Relaxed structures: amorphous Ge44Nb32Si24 oxide

A learned potential made each cell by melting and quenching, and DFT then relaxed it at 0 K.

A cell of the glass, with its volume free (Ge14Nb10O69Si8), relaxed in r2SCAN+rVV10:
101
Lattice="11.58 0 0 0 11.58 0 0 0 11.58" pbc="T T T"
Ge 1.289 5.203 0.008
Ge 7.676 7.536 0.143
O 4.178 7.216 0.186
Ge 10.899 7.716 0.351
O 8.81 11.463 0.533
O 8.854 4.59 0.83
O 0.334 6.386 0.844
O 9.265 7.404 0.846
Si 0.148 10.702 0.927
O 1.731 11.073 1.011
Si 3.289 3.329 1.187
O 2.401 4.692 1.218
O 11.501 9.118 1.183
O 10.031 2.466 1.26
O 6.574 7.352 1.487
Si 4.969 7.496 1.58
O 2.417 2.156 1.873
O 10.966 0.008 2.051
O 7.717 2.022 2.085
O 4.594 3.661 2.081
O 4.555 8.963 2.078
Ge 2.508 0.475 2.228
Nb 9.164 0.729 2.162
O 4.156 11.516 2.435
Nb 8.643 3.682 2.48
O 4.52 6.387 2.697
O 7 4.434 3.019
Si 4.577 10.135 3.177
O 9.908 4.767 3.519
Nb 5.19 4.863 3.536
O 8.515 11.227 3.573
O 9.606 2.186 3.681
O 1.755 0.291 3.763
O 6.046 10.225 3.824
O 3.487 9.784 4.335
Ge 7.19 11.174 4.704
O 3.97 4.142 4.821
Si 10.439 4.93 5.042
O 6.066 5.776 5.04
Si 1.449 0.804 5.238
O 6.413 1.091 5.164
Si 10.153 2.06 5.186
O 0.369 5.555 5.224
O 2.997 7.08 5.152
O 11.489 1.207 5.27
O 0.417 8.303 5.648
O 2.371 2.078 5.699
O 7.641 3.715 5.745
Ge 3.643 8.671 5.663
O 10.509 3.499 5.798
O 9.383 5.853 5.831
O 9.032 1.208 6.023
O 5.273 8.542 6.114
Nb 7.527 5.775 6.237
Nb 1.414 6.821 6.158
O 7.75 10.295 6.162
O 10.655 10.362 6.329
O 1.69 11.212 6.307
Ge 6.871 2.313 6.352
O 7.578 7.602 6.448
Nb 3.451 3.349 6.534
Ge 0.808 9.754 6.694
O 5.18 2.82 6.829
O 2.465 8.83 6.954
Ge 6.65 9.044 7.065
O 2.886 5.21 7.205
Nb 9.436 11.312 7.247
O 7.457 1.705 7.915
O 7.11 5.231 8.011
O 0.982 6.912 8.022
O 5.925 10.55 7.966
O 2.908 2.827 8.39
O 0.374 9.636 8.397
O 10.438 0.576 8.491
O 6.899 8.478 8.74
Ge 3.311 5.641 8.896
O 4.026 7.234 8.929
O 8.68 10.48 8.914
Ge 0.767 8.18 9.248
O 4.518 4.485 9.439
O 4.988 1.753 9.494
Ge 6.712 1.888 9.501
Si 3.923 2.955 9.662
Ge 7.631 4.976 9.659
Nb 6.441 10.086 9.711
O 9.359 4.714 9.813
O 2.01 5.702 10.085
O 10.917 7.797 10.182
Nb 9.459 0.061 10.285
O 7.184 0.371 10.258
O 9.413 1.945 10.313
O 7.033 3.419 10.29
Ge 3.737 8.203 10.383
O 2.023 8.553 10.428
O 4.706 9.652 10.392
O 7.09 6.292 10.638
O 11.112 11.04 11.005
O 0.219 3.884 11.109
O 7.433 9.15 11.107
O 3.42 2.897 11.197
Nb 9.976 3.525 11.226

A cell of the glass, with its volume free (Ge14Nb10O67Si7), relaxed in r2SCAN+rVV10:
98
Lattice="11.6307 0 0 0 11.6307 0 0 0 11.6307" pbc="T T T"
O 5.211 1.157 0.032
O 3.064 9.059 0.139
Ge 10.61 11.063 0.12
Ge 10.911 3.836 0.323
O 3.437 6.203 0.448
O 6.494 10.107 0.631
O 9.108 10.498 0.755
O 10.437 5.223 1.293
O 0.934 7.226 1.269
O 9.672 8.088 1.338
Nb 2.739 8.005 1.447
Nb 6.005 0.182 1.455
O 0.097 2.829 1.512
O 0.04 11.326 1.544
O 6.012 5.634 1.587
O 6.896 1.827 1.946
Nb 10.873 6.908 1.914
Nb 8.257 9.542 2.179
O 7.13 8.059 2.358
O 4.462 11.491 2.387
O 4.317 7.766 2.523
Nb 0.08 1.248 2.554
O 9.718 1.358 2.66
Ge 5.824 6.947 2.707
O 2.062 1.343 2.799
O 2.02 9.235 2.801
O 7.35 11.05 2.767
Ge 8.222 2.166 3.025
O 8.721 3.804 3.474
Ge 3.447 0.686 3.6
O 10.718 7.111 3.795
O 9.207 9.238 3.807
O 4.604 1.825 4.304
O 5.914 6.296 4.332
O 0.029 0.86 4.408
Ge 2.199 9.572 4.483
O 7.388 2.027 4.641
Si 9.616 7.921 4.698
O 3.089 11.057 4.769
O 8.335 6.974 4.981
O 6.382 8.737 5.033
O 6.07 11.486 5.117
Si 5.941 1.46 5.18
O 2.937 8.169 5.268
O 0.648 9.824 5.269
Nb 8.897 3.785 5.423
O 1.442 5.928 5.402
Si 6.783 7.188 5.368
O 0.889 3.244 5.639
O 10.317 5.037 5.724
Ge 11.57 1.776 5.88
O 9.891 2.226 6.076
Ge 6.277 10.096 6.095
Ge 0.35 4.813 6.193
Si 2.238 7.072 6.238
O 10.171 8.283 6.161
O 7.545 4.374 6.308
O 5.753 2.01 6.682
Ge 0.021 9.003 6.677
O 6.409 6.909 6.923
O 0.874 0.876 7.047
O 4.746 9.961 6.963
O 7.77 10.08 7.028
O 3.393 6.356 7.136
O 1.159 7.789 7.217
O 0.439 5.014 7.941
Nb 4.948 6.739 8.116
O 11.229 9.966 8.055
Si 6.36 1.741 8.151
O 3.242 0.512 8.264
O 7.92 2.137 8.307
Si 1.749 1.187 8.387
O 6.216 0.099 8.451
Nb 3.986 10.425 8.62
Ge 7.687 10.692 8.684
O 1.814 2.749 8.769
O 10.589 2.688 8.826
O 4.646 8.316 8.898
O 2.277 9.684 8.92
Ge 0.364 3.702 9.101
O 5.418 2.45 9.259
Ge 0.682 10.309 9.384
O 8.991 11.565 9.382
O 5.208 5.61 9.518
O 1.003 0.381 9.594
O 7.268 9.291 9.655
Nb 9.123 1.917 9.883
O 4.777 10.411 10.295
O 0.469 4.318 10.735
O 7.431 2.012 10.844
Si 5.856 2.418 10.83
Ge 5.96 9.189 10.824
O 11.483 9.827 10.838
O 10.368 1.028 11.136
O 9.455 3.419 11.14
O 5.782 7.55 11.325
O 5.343 3.805 11.469
Nb 5.083 5.716 11.553

A cell of the glass, with its volume free (Ge14Nb10O69Si8), relaxed in r2SCAN+rVV10:
101
Lattice="11.5193 0 0 0 11.5193 0 0 0 11.5193" pbc="T T T"
O 11.391 9.435 0.007
Ge 5.206 2.952 0.402
O 0.528 6.888 0.422
Si 7.982 7.81 0.652
Ge 5.673 9.959 0.703
O 3.591 2.435 0.757
Si 2.206 3.274 0.801
Ge 2.209 6.494 0.771
O 4.263 8.907 0.811
O 9.562 7.799 0.949
O 10.119 2.892 1.035
O 5.538 4.522 0.99
Si 11.136 8.124 0.951
O 7.18 9.158 1.037
O 2.331 4.815 1.178
Nb 8.332 2.257 1.347
O 6.103 1.836 1.544
O 7.297 6.68 1.596
O 1.242 2.513 1.856
O 2.678 7.301 2.248
O 5.118 10.769 2.185
O 11.514 11.478 2.213
Nb 11.07 1.785 2.251
O 7.776 3.827 2.277
O 9.081 1.037 2.427
Ge 3.534 8.869 2.441
Nb 6.571 5.271 2.528
O 0.064 8.489 2.467
Ge 5.309 0.847 2.809
O 2.292 9.982 2.955
O 4.727 5.513 3.306
O 3.818 1.535 3.38
Nb 0.386 10.065 3.443
O 4.58 8.329 3.751
O 10.81 2.501 3.957
O 10.007 10.032 4.018
O 6.454 0.707 4.098
O 7.18 5.669 4.222
O 1.285 0.985 4.514
Nb 4.13 6.649 4.626
Ge 3.028 1.003 4.857
O 6.134 3.413 4.87
Si 0.202 2.032 5.224
O 3.724 10.955 5.18
Ge 6.494 1.799 5.448
O 2.585 5.88 5.419
O 0.563 9.878 5.362
Ge 10.297 9.693 5.726
Ge 6.65 4.87 5.8
O 5.353 6.136 5.941
O 3.022 8.163 5.919
O 8.144 1.647 5.964
O 3.189 2.303 5.99
O 0.816 3.296 5.974
O 10.119 8.002 6.181
O 10.898 1.149 6.27
O 8.293 4.786 6.355
Ge 3.651 9.721 6.426
O 5.476 1.364 6.8
O 9.37 10.716 6.778
Ge 2.324 6.693 7.038
O 5.294 9.416 6.954
Nb 9.319 1.12 7.305
O 10.537 5.539 7.284
Nb 2.175 3.208 7.368
Si 10.75 7.148 7.417
O 6.083 4.018 7.492
O 0.814 7.443 7.529
Si 9.269 4.557 7.619
O 2.728 10.519 7.676
O 9.63 2.996 7.83
O 2.148 4.991 7.773
O 7.098 7.388 7.972
O 3.498 7.187 8.275
O 0.998 2.099 8.41
Nb 5.58 2.521 8.358
Ge 6.091 8.775 8.362
O 3.711 2.679 8.492
O 7.303 1.307 8.596
O 9.932 7.637 8.776
O 7.184 10.038 8.861
O 8.572 5.166 8.987
O 0.384 10.38 8.954
O 9.561 0.361 9.099
Ge 8.357 6.9 9.106
Si 2.022 10.392 9.112
Si 3.549 7.842 9.749
O 5.072 8.47 9.785
O 2.496 9.074 9.906
Nb 7.615 0.001 9.961
O 2.404 0.216 9.993
Ge 1.301 1.588 10.048
O 5.717 2.719 10.299
Nb 10.698 10.785 10.391
O 7.735 7.392 10.638
O 1.592 3.107 10.824
O 3.211 6.735 10.884
O 8.946 10.4 10.929
O 11.476 0.877 11.017
O 5.995 11.153 11.003
O 8.022 1.486 11.225

A cell of the glass, with its volume free (Ge14Nb10O67Si7), relaxed in r2SCAN+rVV10:
98
Lattice="11.8503 0 0 0 11.8503 0 0 0 11.8503" pbc="T T T"
Ge 9.81 8.451 0.148
O 2.176 1.068 0.155
O 8.948 4.043 0.44
O 9.946 6.754 0.537
O 7.284 6.24 0.597
O 4.408 2.733 0.732
Ge 7.171 4.375 0.666
Si 2.232 6.718 0.735
Nb 4.217 0.82 0.788
O 11.552 2.303 0.93
O 3.111 5.444 1.098
O 5.728 8.173 1.197
O 4.325 10.563 1.164
O 6.127 0.752 1.259
O 8.818 1.399 1.342
O 0.742 6.647 1.281
O 2.922 8.069 1.343
O 10.584 9.418 1.378
O 5.535 4.975 1.464
Nb 9.974 2.984 1.612
Nb 1.418 1.68 1.666
Ge 3.863 4.038 1.832
Ge 11.001 6.262 1.849
Si 7.326 1.549 1.98
O 7.122 3.171 2.021
Ge 6.089 6.618 2.014
O 2.185 3.275 2.14
Nb 4.19 9.157 2.239
O 3.305 0.867 2.347
O 10.788 4.64 2.331
O 0.658 0.406 2.921
Si 10.591 8.996 2.938
O 7.514 6.636 3.089
O 4.736 6.846 3.244
O 10.74 7.4 3.173
O 2.669 9.976 3.345
O 9.075 9.425 3.448
O 9.97 2.503 3.516
O 7.442 1.095 3.578
O 4.285 4.032 3.571
O 11.654 9.838 3.787
O 5.234 9.424 3.897
Nb 1.355 10.975 4.112
Ge 8.904 1.521 4.441
Ge 4.64 5.511 4.416
Ge 7.619 6.278 4.773
O 9.606 -0.001 4.997
O 8.801 4.988 5.039
O 2.225 0.61 5.109
Nb 8.817 10.163 5.118
O 6.129 5.571 5.37
Si 5.459 10.02 5.38
O 7.023 10.511 5.491
O 3.373 5.641 5.568
O 8.194 7.753 5.593
O 4.453 11.25 5.625
O 8.729 2.346 5.996
O 1.143 10.34 5.994
Si 3.325 0.407 6.251
O 9.844 9.27 6.324
O 10.768 6.88 6.487
O 2.401 8.13 6.467
O 5.316 8.943 6.63
Nb 9.124 4.052 6.652
Si 9.348 7.656 6.827
Ge 2.741 6.476 6.917
O 3.999 1.621 7.073
O 1.26 5.603 7.116
O 10.895 4.342 7.154
O 8.467 6.059 7.321
Si 11.569 5.817 7.436
Nb 1.904 9.616 7.517
O 2.798 11.485 7.664
Ge 5.133 9.398 8.333
O 8.376 3.839 8.381
O 3.644 6.543 8.389
O 9.377 8.163 8.404
O 5.593 11.137 8.366
O 5.919 4.993 8.535
O 0.422 9.035 8.459
Ge 7.601 5.402 8.74
O 3.44 9.264 8.724
Nb 4.461 0.684 8.812
O 11.398 6.366 8.971
O 5.477 2.209 9.148
Ge 10.957 8.069 9.152
O 6.196 8.728 9.528
Ge 5.387 3.83 9.775
O 7.853 6.522 10.024
O 3.75 4.338 10.145
Ge 3.596 6.109 10.08
O 4.093 0.384 10.578
O 10.902 8.803 10.692
O 5.064 6.706 10.814
O 6.702 3.864 10.903
O 2.228 6.773 10.929
Nb 6.721 7.652 11.048
O 8.149 8.821 11.622

A cell of the glass, with its volume free (Ge13Nb10O67Si8), relaxed in r2SCAN+rVV10:
98
Lattice="11.3219 0 0 0 11.3219 0 0 0 11.3219" pbc="T T T"
O 5.894 7.454 0.031
O 8.548 8.014 0.132
Ge 0.336 2.008 0.496
Si 9.956 8.694 0.593
Si 8.706 2.61 0.653
O 6.502 10.098 0.695
O 10.278 3.009 0.881
O 8.412 1.064 1.016
O 4.287 6.188 1.27
O 10.928 7.734 1.435
O 9.494 9.965 1.474
O 3.957 10.189 1.487
O 7.732 3.496 1.586
Si 5.632 6.979 1.649
O 1.151 1.918 2.055
O 9.498 5.652 2.052
Si 8.759 11.248 2.099
O 6.74 6.027 2.249
O 0.787 4.677 2.401
Nb 5.626 10.245 2.434
Ge 8.018 4.909 2.567
O 5.633 8.328 2.575
Nb 11.199 6.273 2.701
O 7.394 10.859 2.894
O 9.857 0.489 3.168
O 4.949 0.645 3.227
Nb 0.603 3 3.521
O 1.382 7.289 3.464
O 10.181 3.433 3.797
O 4.972 3.538 3.842
O 3.618 6.087 4.2
O 7.987 4.643 4.291
O 3.372 8.768 4.38
Ge 5.201 1.847 4.451
O 10.558 6.065 4.468
Si 2.581 7.349 4.508
O 1.976 3.809 4.617
O 0.379 1.394 4.763
O 5.715 10.036 4.939
Nb 10.396 11.174 4.894
Nb 3.723 4.384 4.953
O 8.784 10.133 4.962
Ge 9.578 4.72 5.113
O 6.634 1.829 5.422
O 3.847 2.178 5.611
O 0.098 9.74 5.713
Ge 4.111 9.658 5.69
Ge 7.276 10.039 5.845
O 3.086 11.037 5.948
O 2.125 7.107 6.063
O 10.827 3.745 6.179
O 9.96 0.763 6.441
O 8.846 5.447 6.55
O 4.189 4.965 6.701
O 7.167 8.537 6.739
Si 3.283 1.08 6.876
O 1.798 1.917 6.894
Nb 11.306 2.114 6.871
O 4.244 8.642 7.116
O 7.397 11.25 7.063
O 4.913 0.901 7.395
Nb 6.854 1.753 7.389
Nb 11.195 9.165 7.515
O 10.906 7.255 7.623
Ge 2.799 7.705 7.586
O 8.477 2.709 7.651
O 5.921 3.418 7.758
Ge 9.572 6.155 7.948
O 9.334 9.36 7.905
Si 4.707 4.378 8.16
Si 7.94 8.564 8.173
O 1.647 8.868 8.185
O 2.963 0.657 8.522
O 0.125 10.826 8.536
O 3.416 3.473 8.635
O 10.854 2.351 8.695
O 8.264 7.064 8.671
O 3.085 6.574 8.836
Ge 9.387 3.275 9.036
O 9.953 4.921 9.132
O 6.456 1.141 9.219
O 7.043 9.253 9.342
Nb 4.635 0.659 9.421
O 5.157 5.335 9.427
O 4.538 10.23 10.098
Ge 2.956 3.177 10.301
Ge 0.338 10.652 10.255
O 8.41 2.876 10.404
O 1.349 2.63 10.565
Nb 3.95 6.305 10.626
O 10.765 9.175 10.575
O 4.12 1.945 10.771
O 2.925 4.792 10.998
O 3.087 8.001 11.022
Ge 7.038 8.778 11.006
O 1.898 10.663 11.032
O 10.884 0.592 11.176
Ge 3.318 9.693 11.262

A cell of the glass, with its volume free (Ge14Nb10O67Si7), relaxed in r2SCAN+rVV10:
98
Lattice="11.6301 0 0 0 11.6301 0 0 0 11.6301" pbc="T T T"
O 8.83 8.625 0.153
Nb 4.827 6.808 0.329
Si 9.976 7.503 0.281
Ge 2.792 9.529 0.433
O 1.22 6.459 0.492
O 4.281 2.712 0.573
O 9.337 6.029 0.647
O 1.515 3.404 0.801
O 8.628 0.241 0.935
O 6.257 5.491 0.859
O 10.329 3.362 1.097
O 3.821 10.806 1.071
O 10.993 8.013 1.438
Si 0.891 7.511 1.718
O 1.812 8.856 1.696
O 6.58 2 1.846
Si 5.043 2.582 2.024
Nb 9.502 4.802 2.096
O 4.718 7.01 2.13
Nb 7.757 0.71 2.539
O 6.744 10.727 2.634
Ge 3.563 11.5 2.644
Nb 6.186 5.628 2.698
O 5.11 3.986 2.806
O 7.389 7.241 2.771
O 1.852 0.009 2.9
O 4.29 1.43 2.891
O 7.834 4.535 2.887
O 10.404 6.034 3.03
O 1.208 6.751 3.111
O 9.451 1.299 3.197
O 10.683 3.78 3.788
O 4.3 10.495 3.893
O 9.255 9.373 3.995
Ge 8.057 8.081 4.106
Nb 0.405 5.342 4.185
Ge 10.43 2.154 4.368
O 1.752 4.307 4.411
O 0.044 10.096 4.374
Ge 1.078 11.484 4.45
O 7.125 0.652 4.507
Nb 6.118 10.729 4.522
O 5.426 6.1 4.586
O 0.314 1.374 4.782
O 6.801 9.045 4.913
O 8.641 6.813 5.15
Si 10.295 9.824 5.174
O 2.234 11.06 5.71
O 9.457 2.162 5.812
O 11.444 6.105 5.837
O 9.908 11.187 5.951
O 3.915 8.268 6.146
Nb 4.895 6.423 6.286
Ge 9.999 6.97 6.252
O 10.433 8.671 6.304
O 5.2 10.879 6.315
Nb 3.59 10.027 6.516
Si 9.458 0.869 6.788
O 3.164 5.744 6.839
O 5.618 4.863 7.152
O 6.332 7.365 7.167
O 7.993 0.491 7.381
O 0.743 4.084 7.435
O 3.292 2.878 7.508
O 9.258 6.356 7.696
O 10.385 1.329 8.035
O 7.453 3.202 8.045
Nb 2.206 4.641 8.084
Ge 7.676 6.924 8.225
O 3.071 10.144 8.323
O 5.52 1.137 8.469
Ge 7.216 1.545 8.519
Si 6.371 4.329 8.488
O 0.801 11.403 8.76
Nb 4.038 2.204 8.983
O 8.089 8.393 9.05
O 7.083 5.595 9.209
O 1.675 6.127 9.263
Si 2.221 11.022 9.427
Ge 11.066 0.603 9.451
O 5.295 3.621 9.487
O 3.091 0.717 9.748
O 2.672 3.473 9.9
O 7.889 1.46 10.136
O 9.936 11.085 10.151
O 11.444 4.543 10.427
Ge 0.494 6.166 10.531
O 10.8 7.318 10.496
Ge 7.515 8.767 10.647
O 7.106 10.463 10.63
O 11.585 1.696 10.711
O 1.853 10.202 10.765
Ge 8.418 11.595 10.872
O 6.213 7.722 11.009
O 3.687 8.236 11.373
Ge 11.607 3.224 11.546
O 3.656 5.387 11.527
Ge 3.017 3.787 11.615
